Relaxed structures: ZnO/Cd0.1875Zn0.8125O on ZnO(10−10)

Each layer is strained to the substrate's lattice, and an alloy is one quasirandom cell.

A superlattice of the two layers (Cd6O64Zn58), relaxed in r2SCAN:
128
Lattice="10.428 0 0 0 6.456 0 0 0 22.9097" pbc="T T T"
Zn 3.891 1.639 0.931
O 5.871 1.619 0.86
Zn 9.098 1.623 0.904
Zn 3.891 4.819 0.931
O 5.871 4.844 0.86
Zn 9.098 4.844 0.905
O 0.64 1.62 0.99
O 0.64 4.841 0.99
O 3.276 0.001 1.841
Zn 6.494 0.004 1.823
O 8.466 0.006 1.842
Zn 6.496 3.232 1.83
O 8.465 3.234 1.85
Zn 1.295 0.003 1.876
Zn 1.293 3.231 1.888
O 3.268 3.23 1.897
O 0.653 0.003 3.728
Zn 3.9 0.003 3.717
O 5.875 0.003 3.697
Zn 9.105 0.005 3.712
O 0.646 3.231 3.737
Zn 3.908 3.231 3.748
O 5.882 3.231 3.703
Zn 9.101 3.233 3.719
Zn 1.291 1.617 4.64
Zn 6.506 1.614 4.648
Zn 1.292 4.845 4.64
Zn 6.506 4.848 4.649
O 3.27 1.611 4.66
O 8.478 1.616 4.657
O 8.478 4.849 4.658
O 3.27 4.85 4.661
O 0.652 1.621 6.492
Zn 3.906 1.62 6.524
O 5.881 1.618 6.522
Zn 9.105 1.619 6.53
O 0.652 4.839 6.492
Zn 3.906 4.839 6.524
O 5.881 4.841 6.522
Zn 9.105 4.843 6.53
Zn 1.291 0.002 7.393
O 3.269 0.002 7.44
Zn 1.293 3.23 7.412
Zn 6.509 0.002 7.467
O 8.479 0.003 7.467
O 3.273 3.229 7.466
Zn 6.505 3.23 7.48
O 8.477 3.231 7.475
O 0.658 0 9.238
Zn 3.895 0 9.295
Zn 9.116 0.001 9.341
O 0.664 3.228 9.262
Zn 3.884 3.228 9.34
O 5.858 3.227 9.35
Zn 9.118 3.229 9.349
O 5.868 6.455 9.338
Zn 1.287 1.604 10.177
Zn 1.288 4.852 10.177
O 3.274 1.594 10.27
Zn 6.5 1.611 10.281
O 8.459 1.613 10.268
Zn 6.5 4.843 10.281
O 8.459 4.844 10.268
O 3.274 4.861 10.27
O 0.511 1.576 11.939
O 0.511 4.878 11.94
Zn 4 1.584 12.097
Zn 4 4.87 12.097
O 5.974 1.611 12.192
Zn 9.005 1.589 12.165
O 5.974 4.84 12.192
Zn 9.005 4.866 12.165
O 3.387 3.227 12.936
Cd 1.202 3.227 13.125
O 8.473 -0.001 13.222
Zn 6.564 3.225 13.167
O 8.553 3.227 13.199
Cd 1.33 6.455 13.155
O 3.521 6.455 13.187
Zn 6.484 6.453 13.219
Cd 3.884 3.223 15.029
Zn 9.066 0 15.113
O 6.071 3.225 15.076
Zn 9.07 3.227 15.124
Zn 3.909 6.451 15.128
O 5.889 6.452 15.111
O 0.637 3.226 15.206
O 0.602 6.454 15.184
Zn 1.233 1.593 16.123
Zn 6.524 1.596 16.083
O 8.483 1.608 16.094
O 8.484 4.846 16.093
Zn 1.233 4.859 16.123
Zn 6.524 4.853 16.083
O 3.211 1.508 16.168
O 3.212 4.939 16.168
O 0.514 1.639 17.901
O 0.514 4.81 17.901
Zn 3.984 1.602 17.964
O 5.963 1.601 17.98
Zn 9.003 1.632 17.999
Zn 3.984 4.836 17.964
O 5.963 4.843 17.98
Zn 9.003 4.821 17.999
O 3.403 6.448 18.882
O 3.541 3.22 19.02
Zn 6.461 3.222 19.013
O 8.449 3.227 19.04
Zn 6.555 6.449 18.984
O 8.54 6.455 19.037
Cd 1.351 3.225 19.09
Cd 1.223 6.453 19.087
O 6.116 0 20.903
O 5.92 3.228 20.921
Zn 9.053 3.232 20.918
Zn 9.053 0.004 20.958
Zn 3.943 3.224 20.964
Cd 3.933 6.454 20.971
O 0.582 3.228 21.109
O 0.615 0 21.164
Zn 6.547 1.635 21.918
O 8.509 1.629 21.933
Zn 6.547 4.82 21.917
O 8.509 4.834 21.934
Zn 1.234 1.64 22.039
O 3.202 1.744 22.008
O 3.202 4.707 22.007
Zn 1.235 4.816 22.039
